Relaxed point defects in Ti2GeO6 (P-31m)

Each is one defect in a periodic cell, named by the atoms that it adds and removes. Nearby atoms may have rearranged, and its site needn't be the most stable one. Unless it was free, the lattice is the bulk crystal's, which may come from another functional.

One O vacancy (Ge12O71Ti24), relaxed in r2SCAN:
107
Lattice="9.7858 0 -4.2317 -4.8929 8.4747 -4.2317 4.8929 8.4747 4.2317" pbc="T T T"
Ge 0.043 8.475 -6.35
Ge 4.663 8.475 -6.185
O 8.136 8.475 -5.351
O 8.169 2.838 -5.271
O 5.742 4.254 -5.291
O 3.224 5.64 -5.265
O 8.145 5.615 -5.28
O 0.794 7.071 -5.256
O 5.672 7.132 -5.33
O -1.602 8.475 -5.305
O 3.155 8.475 -5.253
O 5.672 9.817 -5.33
O 0.794 9.878 -5.256
O 3.224 11.31 -5.265
O 8.145 11.335 -5.28
O 5.742 12.696 -5.291
O 8.169 14.111 -5.271
Ti 4.9 2.833 -4.23
Ti 9.799 2.81 -4.154
Ti 0.074 5.588 -4.198
Ti 4.888 5.651 -4.246
Ti 2.426 7.052 -4.178
Ti 7.341 7.063 -4.227
Ti 2.426 9.897 -4.178
Ti 7.341 9.887 -4.227
Ti 4.888 11.299 -4.246
Ti 0.074 11.361 -4.198
Ti 4.9 14.117 -4.23
Ti 9.799 14.14 -4.154
O 6.542 2.853 -3.187
O 8.952 4.22 -3.166
O 4.046 4.258 -3.19
O 6.535 5.631 -3.192
O -0.856 7.093 -3.212
O 4.089 7.104 -3.191
O 8.972 7.095 -3.2
O 6.492 8.475 -3.191
O 4.089 9.845 -3.191
O -0.856 9.856 -3.212
O 8.972 9.855 -3.2
O 6.535 11.318 -3.192
O 4.046 12.692 -3.19
O 8.952 12.73 -3.166
O 6.542 14.097 -3.187
O 8.993 1.355 -3.146
O 1.635 5.628 -3.136
O 1.569 8.475 -3.15
O 1.635 11.322 -3.136
O 8.993 15.595 -3.146
Ge -2.431 4.231 -2.107
Ge 7.339 4.237 -2.12
Ge 2.442 4.267 -2.128
Ge -0.041 8.475 -2.13
Ge 4.897 8.475 -2.108
Ge 9.774 8.475 -2.125
Ge -2.431 12.718 -2.107
Ge 2.442 12.683 -2.128
Ge 7.339 12.712 -2.12
O 3.297 2.892 -1.113
O 8.141 5.622 -1.051
O 5.697 7.089 -1.052
O 10.59 7.084 -1.057
O 8.188 8.475 -1.054
O 5.697 9.861 -1.052
O 10.59 9.865 -1.057
O 8.141 11.327 -1.051
O 3.297 14.057 -1.113
O 0.857 4.21 -1.034
O 5.747 4.24 -1.043
O 3.253 5.629 -1.046
O 0.79 7.082 -1.049
O 3.296 8.475 -1.032
O 13.094 8.475 -1.045
O 0.79 9.867 -1.049
O 3.253 11.32 -1.046
O 0.857 12.74 -1.034
O 5.747 12.709 -1.043
O 0.849 1.302 -0.945
O 0.849 15.647 -0.945
Ti 2.568 1.559 -0.187
Ti 2.568 15.39 -0.187
Ti 0.003 5.637 -0.021
Ti 4.893 5.696 0.008
Ti 2.429 7.066 0.006
Ti 7.359 7.061 0
Ti 12.224 7.06 -0.032
Ti 2.429 9.884 0.006
Ti 7.359 9.888 0
Ti 12.224 9.89 -0.032
Ti 0.003 11.313 -0.021
Ti 4.893 11.254 0.008
O 1.688 2.814 1.035
O 4.051 4.227 1.046
O 8.996 7.086 1.049
O 8.996 9.864 1.049
O 4.051 12.722 1.046
O 1.688 14.135 1.035
O 1.652 5.619 1.053
O 6.538 5.623 1.063
O 4.106 7.086 1.076
O 1.595 8.475 1.054
O 6.498 8.475 1.056
O 11.394 8.475 1.051
O 4.106 9.864 1.076
O 1.652 11.331 1.053
O 6.538 11.326 1.063
Ge 4.908 8.475 2.125
